Relaxed crystal structures

Ca3Ni6SiB2 (R-3m), relaxed in r2SCAN:
{"group": "R-3m", "cell": {"a": 5.191, "c": 20.586}, "sites": [["Ca", "3a", 0, 0, 0], ["Ca", "6c", 0, 0, 0.1447], ["Ni", "18h", 0.1625, 0.8375, 0.3988], ["Si", "3b", 0, 0, 0.5], ["B", "6c", 0, 0, 0.3293]]}

YNi5B2 (Immm), relaxed in r2SCAN:
{"group": "Immm", "cell": {"a": 3.451, "b": 6.102, "c": 8.371}, "sites": [["Y", "2a", 0, 0, 0], ["Ni", "2d", 0.5, 0, 0.5], ["Ni", "8l", 0, 0.1911, 0.3407], ["B", "4j", 0.5, 0, 0.2624]]}

Er2Ni5B4 (C2/m), relaxed in r2SCAN:
{"group": "C2/m", "cell": {"a": 9.724, "b": 4.933, "c": 6.65, "beta": 127.14}, "sites": [["Er", "4i", 0.2771, 0, 0.8466], ["Ni", "2a", 0, 0, 0], ["Ni", "8j", 0.0695, 0.2517, 0.3669], ["B", "4i", 0.2225, 0, 0.3458], ["B", "4i", 0.3954, 0, 0.3481]]}

CrNi2B4 (Immm), relaxed in r2SCAN:
{"group": "Immm", "cell": {"a": 2.99, "b": 2.946, "c": 12.463}, "sites": [["Cr", "2a", 0, 0, 0], ["Ni", "4j", 0.5, 0, 0.3109], ["B", "4i", 0, 0, 0.4308], ["B", "4j", 0.5, 0, 0.1437]]}

SrNi3B (Imma), relaxed in r2SCAN:
{"group": "Imma", "cell": {"a": 4.99, "b": 7.412, "c": 7.919}, "sites": [["Sr", "4e", 0, 0.25, 0.423], ["Ni", "4a", 0, 0, 0], ["Ni", "8g", 0.25, 0.5831, 0.25], ["B", "4e", 0, 0.25, 0.8702]]}

SrNi3B (P6/mmm), relaxed in r2SCAN:
{"group": "P6/mmm", "cell": {"a": 5.048, "c": 7.213}, "sites": [["Sr", "1a", 0, 0, 0], ["Sr", "1b", 0, 0, 0.5], ["Ni", "6i", 0.5, 0, 0.1922], ["B", "2c", "1/3", "2/3", 0]]}
